Relaxed surfaces of BiBaO3 (P-1)

Miller indices refer to the conventional cell with roughly a = 8.7 Å, b = 6.1 Å, c = 13.1 Å, alpha = 102.0°, beta = 90.3°, gamma = 90.0°. A slab's termination, or an adsorbate's site, needn't be the most stable one. Unless it was free, the lattice is the bulk crystal's, which may come from another functional.

A (01-2) slab (24 Ba, 24 Bi and 72 O atoms), relaxed in r2SCAN with the first 51 atoms held:
120
Lattice="8.6369 0 0 -0.025 15.8838 0 0 0 30.5278" pbc="T T F"
O 4.081 11.908 12.426
Ba 2.169 13.708 12.402
O 0.316 11.802 12.654
Ba 6.459 13.301 12.712
O 8.436 15.399 12.858
O 2.048 9.177 13.035
O 4.542 15.193 13.103
Ba 2.121 1.982 13.221
Bi 0.004 9.763 13.309
Bi 4.322 9.763 13.309
Ba 6.548 1.66 13.397
O 4.102 4.332 13.514
O 6.596 10.349 13.583
O 0.208 4.127 13.759
Ba 2.185 6.225 13.905
O 8.328 7.723 13.963
Ba 6.475 5.818 14.215
O 4.563 7.618 14.191
O 2.263 14.76 14.923
O 3.964 1.459 15.138
O 0.375 1.566 15.312
Bi 4.319 15.228 15.26
O 0.278 10.145 15.362
Bi 0.044 15.191 15.353
O 6.392 15.681 15.353
O 6.578 3.337 15.541
Ba 2.189 11.955 15.528
Bi 0.032 3.642 15.788
Bi 4.351 3.642 15.788
O 4.029 9.987 15.8
O 4.647 13.18 15.775
O 2.123 3.947 16.034
Ba 6.487 11.212 16.047
O 2.284 7.487 16.222
Bi -0.005 7.976 16.222
O 8.398 13.022 16.214
O 8.326 5.718 16.263
Bi 4.357 7.939 16.315
O 4.737 5.824 16.437
O 6.413 8.407 16.652
Ba 2.226 1.466 17.36
O 4.113 15.55 17.384
O 0.348 15.444 17.612
Ba 6.516 1.059 17.67
O 8.493 3.157 17.816
O 2.08 12.818 17.993
O 4.599 2.951 18.061
Ba 2.153 5.624 18.179
Bi 0.036 13.405 18.266
Bi 4.354 13.405 18.266
Ba 6.58 5.302 18.354
Bi 4.261 5.881 8.349
Bi 0.005 6.015 8.258
O 2.069 6.652 8.266
O 4.404 11.843 8.353
O 8.504 11.898 8.428
Ba 2.1 13.407 8.399
Ba 6.449 13.647 8.539
O 6.268 6.614 8.568
O 4.313 0.521 8.69
O 0.086 0.291 8.757
Ba 2.174 2.189 9.043
O 8.625 3.972 8.993
Ba 6.485 2.152 9.057
O 4.433 3.884 9.149
O 2.101 11.335 10.148
O 0.082 6.502 10.309
Ba 2.104 8.357 10.286
O 3.974 13.7 10.291
Bi 4.289 11.538 10.356
Bi 8.616 11.56 10.434
O 4.003 6.257 10.537
O 6.484 11.972 10.537
O 0.314 13.702 10.457
O 6.511 15.413 10.565
Bi 4.333 15.851 10.736
Ba 6.401 7.62 10.815
Bi 8.575 15.842 10.797
O 4.483 9.528 10.927
O 2.06 0.286 11.02
O 8.379 9.55 11.093
O 8.21 2.054 11.193
O 2.265 3.809 11.244
Bi 8.627 4.323 11.199
Bi 4.342 4.248 11.334
O 4.768 2.184 11.396
O 6.371 4.796 11.621
O 6.626 13.947 18.517
O 4.08 7.867 18.56
O 0.289 7.676 18.815
O 8.383 11.416 19.017
Ba 2.196 9.941 19.071
O 4.596 11.303 19.123
Ba 6.517 9.493 19.261
O 2.208 2.524 20.048
O 8.389 0.908 20.075
O 6.559 3.328 20.131
O 0.338 4.935 20.093
O 4.079 4.978 20.078
O 4.671 0.856 20.187
Bi 0.035 2.887 20.191
Bi 4.422 2.872 20.168
O 0.291 13.837 20.342
O 4.149 13.825 20.45
Ba 2.225 15.594 20.586
O 6.497 6.899 20.666
Bi 4.308 7.35 20.67
Bi 0.092 7.392 20.863
Ba 6.508 14.937 20.934
O 4.509 9.409 21.043
O 8.546 9.5 20.991
O 2.233 7.072 21.202
O 2.2 11.508 21.227
Bi 0.023 11.702 21.209
Bi 4.376 11.685 21.219
O 6.522 12.133 21.571
Ba 2.229 4.57 22.15
O 4.421 3.236 22.233
O 0.043 3.201 22.252
Ba 6.556 4.613 22.311

A (01-1) slab (16 Ba, 16 Bi and 48 O atoms), relaxed in r2SCAN with the first 34 atoms held:
80
Lattice="8.6369 0 0 -0.057 13.2078 0 0 0 28.3528" pbc="T T F"
O 0.278 7.702 11.794
Bi 4.357 5.3 11.85
O 4.029 7.391 12.141
O 6.413 5.607 12.338
Ba 2.189 9.317 12.628
Ba 2.153 2.454 12.708
Ba 6.58 2.09 12.75
Ba 6.487 8.434 12.83
O 2.263 12.144 13.12
O 4.647 10.36 13.317
Bi 4.319 12.452 13.608
O 8.398 10.049 13.664
Bi 0.044 12.382 13.681
O 4.134 4.522 13.862
O 6.392 12.836 13.864
O 0.24 4.24 14.012
O 3.996 1.25 14.289
O 0.407 1.283 14.49
Ba 2.217 6.13 14.935
Ba 6.507 5.636 15.069
O 2.08 9.192 15.236
O 6.61 2.839 15.367
O 8.36 7.497 15.551
Bi 0.064 3.029 15.71
Bi 4.383 3.029 15.71
O 4.595 7.314 15.723
Bi 0.036 9.633 15.71
Bi 4.354 9.633 15.71
O 4.113 11.952 15.698
O 0.348 11.769 15.869
O 2.155 3.219 16.053
O 6.628 10.073 16.184
Ba 2.258 0.422 16.351
Ba 6.491 13.136 16.485
O 0.287 3.177 8.129
O 4.227 3.472 8.214
Ba 6.588 4.509 8.461
Ba 2.198 4.941 8.794
O 6.599 1.982 9.302
O 2.356 7.748 9.316
Bi 4.393 1.92 9.514
Bi 0.025 1.907 9.679
O 8.44 5.823 9.694
O 4.666 6.053 9.783
Bi 0.13 8.336 9.782
O 2.101 1.646 10.023
Bi 4.247 8.129 10.076
O 6.276 8.654 10.192
O 3.861 10.117 10.302
Ba 2.155 12.152 10.407
O 0.314 10.29 10.554
O 8.396 0.124 10.686
Ba 6.413 11.474 10.685
O 4.64 3.233 11.209
O 8.496 3.152 11.295
O 2.324 4.995 11.526
O 4.576 13.097 11.635
Bi 0.015 5.416 11.731
O 8.309 4.66 17.049
O 4.747 4.709 17.186
O 4.488 1.544 17.392
O 8.606 1.586 17.364
O 2.171 6.38 17.544
Bi 0.013 6.964 17.717
Bi 4.371 6.94 17.812
O 0.321 9.205 17.8
O 4.117 9.27 17.927
O 6.536 7.21 18.36
Ba 2.247 3.854 18.641
Ba 2.209 10.878 18.707
Ba 6.491 10.017 18.786
Ba 6.535 3.785 18.917
O 2.233 0.544 19.092
O 4.563 12.064 19.174
O 8.437 12.076 19.193
O 6.56 1.15 19.34
Bi 0.055 0.897 19.356
Bi 4.424 0.886 19.366
O 0.254 2.778 20.073
O 4.226 2.769 20.087

A (01-1) slab (16 Ba, 16 Bi and 48 O atoms), relaxed in r2SCAN with the first 24 atoms held:
80
Lattice="8.6369 0 0 -0.057 13.2078 0 0 0 27.9272" pbc="T T F"
O 8.326 3.26 12.202
O 4.737 3.294 12.404
O 8.493 0.304 12.68
O 4.599 0.021 12.83
O 2.284 4.915 12.828
Bi -0.005 5.369 13.012
O 0.278 7.702 13.029
Bi 4.357 5.3 13.085
O 4.029 7.391 13.376
O 6.413 5.607 13.573
Ba 2.153 2.454 13.942
Ba 2.189 9.317 13.862
Ba 6.58 2.09 13.985
Ba 6.487 8.434 14.065
O 2.263 12.144 14.354
O 4.647 10.36 14.552
Bi 4.319 12.452 14.843
O 8.398 10.049 14.898
Bi 0.044 12.382 14.915
O 4.134 4.522 15.097
O 6.392 12.836 15.099
O 0.24 4.24 15.247
O 3.996 1.25 15.524
O 0.407 1.283 15.725
Ba 2.111 8.276 7.914
O 2.129 10.833 8.315
Ba 2.215 1.055 8.376
O 4.383 8.646 8.746
O 8.423 8.6 8.885
Bi 4.363 10.896 8.923
Bi 8.574 10.875 9.006
O 6.477 11.235 9.219
O 0.359 2.73 9.337
O 4.046 2.814 9.387
O 0.426 13.004 9.807
O 3.878 13.062 9.788
Ba 6.474 4.171 10.17
Ba 2.186 4.595 10.304
O 1.996 7.631 10.386
O 6.524 1.444 10.806
O 8.345 5.921 10.873
Bi -0.026 8.069 10.926
Bi 4.402 8.086 10.886
Bi 0.003 1.52 10.983
Bi 4.392 1.54 11.01
O 4.571 5.74 10.973
O 4.108 10.438 10.961
O 0.298 10.263 11.061
O 2.191 1.66 11.362
O 6.612 8.545 11.447
Ba 2.189 12.093 11.66
Ba 6.442 11.629 11.791
Ba 2.234 6.122 16.137
Ba 6.487 5.658 16.267
O 2.064 9.206 16.48
O 6.542 2.884 16.566
Bi 0.093 3.023 16.945
Bi 4.341 3.004 16.917
O 8.378 7.488 16.866
O 4.568 7.313 16.966
Bi 0.065 9.682 17.001
Bi 4.274 9.666 17.041
O 4.105 12.012 16.954
O 2.209 3.1 17.121
O 0.331 11.83 17.054
O 6.68 10.12 17.541
Ba 6.49 13.156 17.623
Ba 2.259 0.372 17.757
O 4.798 4.689 18.14
O 8.25 4.747 18.12
O 4.687 1.729 18.54
O 8.374 1.813 18.59
O 2.199 6.516 18.709
Bi 0.102 6.877 18.922
Bi 4.313 6.856 19.004
O 0.253 9.151 19.042
O 4.293 9.105 19.182
Ba 6.519 3.489 19.551
O 6.547 6.918 19.612
Ba 6.565 9.475 20.013

A (01-1) slab (16 Ba, 16 Bi and 48 O atoms), relaxed in r2SCAN with the first 24 atoms held:
80
Lattice="8.6369 0 0 -0.057 13.2078 0 0 0 27.9272" pbc="T T F"
O 8.326 3.26 12.202
O 4.737 3.294 12.404
O 8.493 0.304 12.68
O 4.599 0.021 12.83
O 2.284 4.915 12.828
Bi -0.005 5.369 13.012
O 0.278 7.702 13.029
Bi 4.357 5.3 13.085
O 4.029 7.391 13.376
O 6.413 5.607 13.573
Ba 2.153 2.454 13.942
Ba 2.189 9.317 13.862
Ba 6.58 2.09 13.985
Ba 6.487 8.434 14.065
O 2.263 12.144 14.354
O 4.647 10.36 14.552
Bi 4.319 12.452 14.843
O 8.398 10.049 14.898
Bi 0.044 12.382 14.915
O 4.134 4.522 15.097
O 6.392 12.836 15.099
O 0.24 4.24 15.247
O 3.996 1.25 15.524
O 0.407 1.283 15.725
Ba 2.118 8.316 7.914
O 2.149 10.832 8.321
Ba 2.219 1.042 8.376
O 4.41 8.658 8.745
O 8.414 8.591 8.883
Bi 4.382 10.912 8.925
Bi 8.551 10.879 8.989
O 0.36 2.731 9.34
O 6.479 11.268 9.335
O 4.049 2.814 9.398
O 0.435 13.013 9.807
O 3.893 13.07 9.806
Ba 6.475 4.174 10.169
Ba 2.187 4.607 10.296
O 2.001 7.632 10.388
O 6.509 1.47 10.835
O 8.349 5.919 10.882
Bi -0.022 8.073 10.92
Bi 4.408 8.1 10.874
Bi 0.001 1.518 10.982
Bi 4.388 1.545 11.021
O 4.572 5.732 10.983
O 0.301 10.262 11.047
O 4.099 10.427 10.962
O 2.201 1.664 11.375
O 6.615 8.546 11.455
Ba 2.185 12.083 11.649
Ba 6.444 11.594 11.842
Ba 2.232 6.157 16.085
Ba 6.491 5.669 16.278
O 2.061 9.205 16.473
O 6.532 2.88 16.553
Bi 0.095 3.026 16.945
Bi 4.345 2.998 16.907
O 8.375 7.489 16.88
O 4.104 12.019 16.944
O 4.577 7.324 16.965
Bi 0.061 9.678 17.008
O 0.327 11.832 17.046
O 2.224 3.073 17.092
Bi 4.268 9.651 17.053
O 6.675 10.119 17.539
Ba 6.489 13.145 17.631
Ba 2.258 0.369 17.758
O 4.783 4.682 18.121
O 8.241 4.739 18.12
O 4.684 1.73 18.53
O 8.373 1.813 18.587
O 2.197 6.483 18.592
Bi 0.125 6.873 18.939
Bi 4.294 6.839 19.002
O 0.262 9.16 19.045
O 4.266 9.093 19.182
Ba 6.514 3.501 19.551
O 6.527 6.919 19.606
Ba 6.558 9.436 20.013

A (011) slab (24 Ba, 24 Bi and 72 O atoms), relaxed in r2SCAN:
120
Lattice="8.6369 0 0 -0.1211 15.6782 0 0 0 30.619" pbc="T T F"
Ba 2.011 11.911 8.038
O 0.304 3.021 8.238
O 3.983 2.982 8.287
Ba 2.126 5.197 8.271
Ba 6.474 1.446 8.55
O 3.807 10.286 8.594
O -0.06 10.4 8.674
Ba 2.132 1.127 8.801
O 2.052 7.552 9.305
Bi 8.453 8.301 9.324
Bi 4.085 8.286 9.377
O 0.063 13.172 9.35
O 4.07 13.481 9.407
O 6.411 3.425 10.092
O 0.278 5.443 10.105
O 3.964 5.396 10.168
O 4.52 1.142 10.252
Bi -0.007 3.428 10.276
Bi 4.257 3.38 10.313
O 6.557 7.886 10.262
O 8.387 1.327 10.39
Bi -0.074 11.409 10.534
Bi 4.307 11.563 10.463
O 2.143 3.064 10.562
O 2.053 11.428 10.605
O 2.096 15.231 10.909
Bi -0.082 14.678 11.058
Bi 4.151 14.812 11.14
O 0.191 9.308 11.199
O 6.6 11.322 11.174
O 6.237 14.855 11.339
O 3.845 8.734 11.399
Ba 6.407 5.733 11.598
Ba 2.175 6.406 12.017
O 0.108 12.745 12.218
O 4.062 12.984 12.216
O 4.575 3.425 12.392
O 8.336 3.632 12.351
Ba 6.37 9.109 12.562
Ba 6.544 1.612 12.738
Ba 2.089 1.857 12.986
Ba 2.138 9.972 12.986
O 4.085 -0.001 13.07
O 0.11 15.484 13.207
O 4.548 6.3 13.494
O 8.247 6.59 13.541
Ba 6.403 13.1 13.536
Ba 2.05 13.479 13.797
O 2.229 4.396 14.019
O 8.355 9.701 14.321
O 4.489 10.125 14.346
Bi 4.281 4.437 14.478
Bi 8.567 4.579 14.452
O 1.99 7.882 14.713
O 6.35 4.157 14.877
O 6.538 0.093 15.036
O 0.127 2.075 15.1
O 4.083 2.38 15.155
Bi 0 0 15.309
Bi 4.318 0 15.309
Bi -0.061 7.839 15.309
Bi 4.258 7.839 15.309
O 4.432 13.298 15.464
O 8.389 13.603 15.519
O 1.978 15.585 15.583
O 2.166 11.521 15.742
O 6.526 7.796 15.906
Bi 4.235 11.242 16.141
Bi -0.051 11.099 16.167
O 4.027 5.553 16.273
O 0.161 5.977 16.298
O 6.286 11.282 16.6
Ba 6.465 2.199 16.822
Ba 2.113 2.578 17.083
O 0.269 9.088 17.078
O 3.967 9.379 17.125
O 8.406 0.194 17.412
O 4.552 0.001 17.549
Ba 6.378 5.707 17.633
Ba 6.427 13.821 17.633
Ba 1.972 14.067 17.881
Ba 2.146 6.569 18.057
O 3.941 12.253 18.227
O 0.179 12.046 18.268
O 4.454 2.694 18.403
O 8.408 2.933 18.401
Ba 6.34 9.272 18.602
Ba 2.109 9.945 19.021
O 4.671 6.944 19.22
O 2.279 0.823 19.28
O 1.916 4.357 19.445
O 8.325 6.37 19.42
Bi 4.365 0.866 19.479
Bi 8.598 1 19.561
O 6.42 0.447 19.71
O 6.462 4.25 20.014
Bi 8.59 4.269 20.085
O 6.373 12.615 20.057
Bi 4.209 4.115 20.156
O 0.128 14.351 20.229
Bi 4.259 12.299 20.306
Bi 8.522 12.25 20.343
O 1.958 7.792 20.357
O 3.996 14.536 20.367
O 8.237 10.235 20.514
O 4.552 10.282 20.451
O 2.105 12.253 20.527
O 4.446 2.197 21.212
Bi 4.431 7.392 21.242
O 8.452 2.506 21.269
Bi 0.063 7.377 21.295
O 6.464 8.126 21.314
Ba 6.383 14.552 21.818
O 8.575 5.278 21.945
O 4.709 5.392 22.025
Ba 2.042 14.232 22.069
Ba 6.39 10.481 22.348
O 4.532 12.696 22.332
O 8.212 12.657 22.381
Ba 6.504 3.767 22.58
